Relaxed structures: BaAu3Si

In BaAu3Si, one Ba atom in 6 was replaced by La or Hf. All runs used one cell of 30 atoms, in which the atoms and the lattice relaxed.

BaAu3Si (C2/m), relaxed in PBEsol:
{"group": "C2/m", "cell": {"a": 9.093, "b": 9.105, "c": 5.303, "beta": 90.02}, "sites": [["Au", "2c", 0, 0, 0.5], ["Au", "2d", 0, 0.5, 0.5], ["Au", "4f", 0.25, 0.25, 0.5], ["Au", "4i", 0.25, 0, 0.8373], ["Ba", "4g", 0, 0.25, 0], ["Si", "4i", 0.25, 0, 0.2964]]}

La substituting for Ba in BaAu3Si (C2/m), 1 in 6, relaxed in PBEsol:
30
Lattice="0.006 6.3972 5.3014 -6.3972 -0.006 5.3014 6.3954 -6.3954 5.3064" pbc="T T T"
Ba -0.008 0.01 0.109
Au 1.64 -1.663 2.67
Si -3.204 -0.001 3.743
Au -0.001 3.23 4.43
Ba 0.011 -0.009 5.194
Ba 3.205 -3.191 5.305
Au -3.166 -0.008 6.174
Au 3.271 0.013 6.163
Si 0.017 -3.196 6.862
Si 0.007 3.192 6.862
Au 4.734 -4.757 7.939
Au 4.882 -1.5 7.929
Au 1.47 -4.905 7.956
Au -1.5 -1.52 7.982
Au 1.524 -1.494 7.953
Au -1.518 1.51 7.977
Au 1.497 1.47 7.955
Au -4.691 1.699 7.953
Au -1.658 4.732 7.953
Si -3.196 -0.015 9.043
Si 3.207 0.017 9.048
Au 0.013 -3.131 9.748
Au 0.01 3.088 9.752
Ba 3.189 -3.188 10.574
La -0.012 -0.017 10.606
Ba -3.183 3.184 10.638
Au 3.094 0.004 11.46
Si -0.01 -3.201 12.17
Au 1.516 -1.523 13.236
Au -1.488 1.519 13.26

La substituting for Ba in BaAu3Si (C2/m), 1 in 6, relaxed in r2SCAN:
30
Lattice="0.0063 6.4892 5.3362 -6.4892 -0.0063 5.3362 6.4835 -6.4835 5.3367" pbc="T T T"
Ba -0.012 0.019 0.108
Au 1.66 -1.676 2.681
Si -3.246 0.005 3.732
Au 0 3.294 4.49
Ba 0.02 -0.012 5.228
Ba 3.248 -3.236 5.337
Au -3.195 -0.006 6.182
Au 3.328 0.017 6.165
Si 0.015 -3.245 6.94
Si 0.011 3.243 6.941
Au 1.484 -4.97 8.008
Au 4.808 -4.823 7.992
Au -1.529 -1.562 8.037
Au 1.552 -1.527 8.006
Au 4.928 -1.524 7.973
Au -1.514 1.516 8.033
Au 1.519 1.489 8.001
Au -4.786 1.697 8.004
Au -1.667 4.816 8.004
Si -3.229 -0.012 9.059
Si 3.245 0.02 9.069
Au 0.011 -3.161 9.844
Au 0.018 3.107 9.85
Ba 3.233 -3.229 10.655
La -0.028 -0.029 10.673
Ba -3.228 3.233 10.69
Au 3.108 0.017 11.496
Si -0.011 -3.23 12.287
Au 1.517 -1.515 13.312
Au -1.526 1.552 13.34

La substituting for Ba in BaAu3Si (C2/m), 1 in 6, relaxed in HSE06:
30
Lattice="0.006 6.491 5.3544 -6.491 -0.006 5.3544 6.4869 -6.4869 5.3566" pbc="T T T"
Ba -0.01 0.022 0.096
Au 1.659 -1.666 2.688
Si -3.247 0.011 3.74
Au -0.003 3.299 4.503
Ba 0.023 -0.01 5.259
Ba 3.248 -3.239 5.356
Au -3.192 -0.01 6.206
Au 3.323 0.014 6.188
Si 0.007 -3.258 6.964
Si 0.017 3.244 6.969
Au 1.492 -4.964 8.039
Au 4.822 -4.829 8.024
Au 1.551 -1.541 8.041
Au 4.92 -1.527 7.997
Au 1.53 1.496 8.027
Au -4.792 1.692 8.032
Au -1.652 4.832 8.032
Au -1.53 -1.573 8.069
Au -1.518 1.525 8.061
Si -3.22 -0.013 9.086
Si 3.235 0.01 9.102
Au 0.011 -3.171 9.878
Au 0.022 3.106 9.879
Ba 3.236 -3.23 10.701
La -0.033 -0.036 10.71
Ba -3.227 3.233 10.72
Au 3.108 0.019 11.541
Si -0.011 -3.222 12.334
Au 1.528 -1.521 13.359
Au -1.538 1.549 13.379

Hf substituting for Ba in BaAu3Si (C2/m), 1 in 6, relaxed in PBEsol:
30
Lattice="0.0227 6.4673 5.2085 -6.4673 -0.0227 5.2085 6.42 -6.42 5.1785" pbc="T T T"
Ba 0.004 0.031 0.163
Au 1.651 -1.781 2.637
Si -3.239 -0.084 3.668
Au 0.067 3.342 4.33
Ba 0.023 0.013 5.035
Ba 3.235 -3.177 5.188
Au -3.134 0.052 6.077
Au 3.259 0.073 6.074
Si -0.069 3.236 6.739
Si 0.223 -2.926 6.924
Au 4.631 -4.761 7.74
Au 4.97 -1.46 7.716
Au 1.628 -4.886 7.815
Au 1.548 1.683 7.77
Au -4.695 1.758 7.808
Au -1.6 4.853 7.808
Au -1.516 -1.464 7.87
Au -1.392 1.443 7.92
Au 1.49 -1.146 8.054
Si 3.508 0.278 8.661
Si -3.31 -0.03 8.851
Au 0.018 -3.175 9.511
Au 0.076 2.215 10.138
Ba 3.216 -3.105 10.391
Hf -0.532 -0.499 10.397
Ba -3.138 3.249 10.403
Au 2.182 0.108 10.656
Si -0.063 -3.277 11.943
Au -1.179 1.523 12.74
Au 1.41 -1.36 12.874

Hf substituting for Ba in BaAu3Si (C2/m), 1 in 6, relaxed in r2SCAN:
30
Lattice="0.0302 6.558 5.2439 -6.558 -0.0302 5.2439 6.5003 -6.5003 5.2106" pbc="T T T"
Ba 0.008 0.048 0.175
Au 1.68 -1.785 2.649
Si -3.276 -0.067 3.659
Au 0.087 3.426 4.396
Ba 0.039 0.017 5.058
Ba 3.254 -3.237 5.222
Au -3.141 0.066 6.081
Au 3.335 0.078 6.08
Si -0.046 3.291 6.817
Si 0.18 -2.991 6.992
Au 4.706 -4.811 7.794
Au 5.055 -1.455 7.757
Au 1.566 1.676 7.801
Au 1.609 -4.955 7.887
Au -1.521 -1.466 7.93
Au -4.77 1.767 7.86
Au -1.631 4.906 7.86
Au 1.541 -1.213 8.025
Au -1.381 1.46 7.97
Si 3.53 0.247 8.695
Si -3.339 -0.026 8.874
Au 0.011 -3.186 9.607
Au 0.052 2.199 10.247
Ba 3.26 -3.135 10.457
Hf -0.556 -0.519 10.466
Ba -3.172 3.296 10.474
Au 2.162 0.088 10.684
Si -0.063 -3.303 12.057
Au -1.25 1.578 12.906
Au 1.424 -1.344 12.961

Hf substituting for Ba in BaAu3Si (C2/m), 1 in 6, relaxed in HSE06:
30
Lattice="0.0301 6.5739 5.256 -6.5739 -0.0301 5.256 6.4998 -6.4998 5.2022" pbc="T T T"
Ba -0.002 0.053 0.155
Au 1.676 -1.775 2.632
Si -3.281 -0.066 3.67
Au 0.078 3.438 4.389
Ba 0.038 0.013 5.083
Ba 3.259 -3.226 5.22
Au -3.15 0.063 6.105
Au 3.333 0.105 6.091
Si -0.05 3.308 6.824
Si 0.19 -2.976 7.013
Au 4.71 -4.81 7.808
Au 5.018 -1.465 7.75
Au 1.542 1.68 7.829
Au 1.591 -4.974 7.867
Au -1.553 -1.497 7.946
Au -4.796 1.762 7.875
Au -1.637 4.922 7.875
Au 1.569 -1.22 8.045
Au -1.382 1.461 8.003
Si 3.539 0.279 8.683
Si -3.341 -0.021 8.89
Au 0.017 -3.182 9.606
Au 0.05 2.224 10.279
Ba 3.254 -3.14 10.473
Hf -0.568 -0.509 10.476
Ba -3.199 3.312 10.479
Au 2.165 0.109 10.673
Si -0.08 -3.282 12.062
Au 1.402 -1.323 12.949
Au -1.279 1.628 12.907
